Relaxed surfaces of BP (F-43m)

Miller indices refer to the conventional cell with roughly a = 4.5 Å. A slab's termination, or an adsorbate's site, needn't be the most stable one. Unless it was free, the lattice is the bulk crystal's, which may come from another functional.

A (110) slab (5 B and 5 P atoms), relaxed in r2SCAN:
10
Lattice="3.2081 0 0 0 4.537 0 0 0 20.0563" pbc="T T F"
P 1.604 1.135 6.679
B 0 0.196 7.158
B 1.604 2.21 8.409
P 0 3.316 8.416
P 1.604 1.08 10.028
B 0 4.486 10.028
B 1.604 2.21 11.647
P 0 3.316 11.64
B 0 0.196 12.898
P 1.604 1.135 13.377

A (110) slab with H added as an adsorbate (10 B, 1 H and 10 P atoms, net moment 1 μB), relaxed in r2SCAN with the first 12 atoms held:
21
Lattice="3.2081 4.537 0 -3.2081 4.537 0 0 0 20.0563" pbc="T T F"
P -1.604 5.672 5.429
P 1.604 5.672 5.429
B 0 0.196 5.908
B 0 4.733 5.908
P 0 3.316 7.166
B -1.604 6.747 7.159
B 1.604 6.747 7.159
P 0 7.853 7.166
B 0 4.486 8.778
P -1.604 5.617 8.778
P 1.604 5.617 8.778
B 0 9.023 8.778
P 0 3.296 10.392
B -1.589 6.748 10.396
B 1.588 6.747 10.397
P 0.001 7.898 10.377
B 0.003 4.709 11.672
P -1.619 5.597 12.002
P 1.617 5.605 12.014
B -0.004 9.017 11.991
H -0.003 8.278 12.939

A (110) slab with H added as an adsorbate (10 B, 1 H and 10 P atoms, net moment 1 μB), relaxed in r2SCAN with the first 12 atoms held:
21
Lattice="3.2081 4.537 0 -3.2081 4.537 0 0 0 20.0563" pbc="T T F"
P -1.604 5.672 5.429
P 1.604 5.672 5.429
B 0 0.196 5.908
B 0 4.733 5.908
P 0 3.316 7.166
B -1.604 6.747 7.159
B 1.604 6.747 7.159
P 0 7.853 7.166
B 0 4.486 8.778
P -1.604 5.617 8.778
P 1.604 5.617 8.778
B 0 9.023 8.778
P -0.004 3.335 10.398
B 1.603 6.737 10.412
B -1.603 6.778 10.366
P 0.005 7.875 10.398
B 0.053 4.668 11.748
B -0.051 0.127 11.755
P -1.604 5.585 11.945
P 1.605 5.647 12.197
H -1.601 6.422 13.081

A (110) slab (10 B and 10 P atoms), relaxed in r2SCAN with the first 12 atoms held:
20
Lattice="3.2081 4.537 0 -3.2081 4.537 0 0 0 20.0563" pbc="T T F"
P -1.604 5.672 5.429
P 1.604 5.672 5.429
B 0 0.196 5.908
B 0 4.733 5.908
P 0 3.316 7.166
B -1.604 6.747 7.159
B 1.604 6.747 7.159
P 0 7.853 7.166
B 0 4.486 8.778
P -1.604 5.617 8.778
P 1.604 5.617 8.778
B 0 9.023 8.778
P 0 3.318 10.391
B -1.604 6.747 10.397
B 1.604 6.747 10.397
P 0 7.855 10.391
B 0 0.2 11.648
B 0 4.737 11.647
P -1.604 5.677 12.129
P 1.604 5.676 12.129

A (110) slab (10 B and 10 P atoms), relaxed in HSE06+D4 with the first 12 atoms held:
20
Lattice="3.2081 4.537 0 -3.2081 4.537 0 0 0 20.0563" pbc="T T F"
P -1.604 5.672 5.429
P 1.604 5.672 5.429
B 0 0.196 5.908
B 0 4.733 5.908
P 0 3.316 7.166
B -1.604 6.747 7.159
B 1.604 6.747 7.159
P 0 7.853 7.166
B 0 4.486 8.778
P -1.604 5.617 8.778
P 1.604 5.617 8.778
B 0 9.023 8.778
P 0 3.306 10.359
B -1.604 6.747 10.375
B 1.604 6.747 10.375
P 0 7.843 10.359
B 0 0.194 11.597
B 0 4.731 11.597
P -1.604 5.669 12.078
P 1.604 5.669 12.078

A (110) slab with H added as an adsorbate (10 B, 1 H and 10 P atoms, net moment 1 μB), relaxed in HSE06+D4 with the first 12 atoms held:
21
Lattice="3.2081 4.537 0 -3.2081 4.537 0 0 0 20.0563" pbc="T T F"
P -1.604 5.672 5.429
P 1.604 5.672 5.429
B 0 0.196 5.908
B 0 4.733 5.908
P 0 3.316 7.166
B -1.604 6.747 7.159
B 1.604 6.747 7.159
P 0 7.853 7.166
B 0 4.486 8.778
P -1.604 5.617 8.778
P 1.604 5.617 8.778
B 0 9.023 8.778
P -0.008 3.299 10.364
B 1.577 6.737 10.384
B -1.595 6.778 10.355
P 0.012 7.893 10.359
B 0.073 4.726 11.625
P -1.621 5.542 11.836
B -0.037 9.017 11.953
P 1.627 5.674 12.092
H 0.03 8.309 12.921
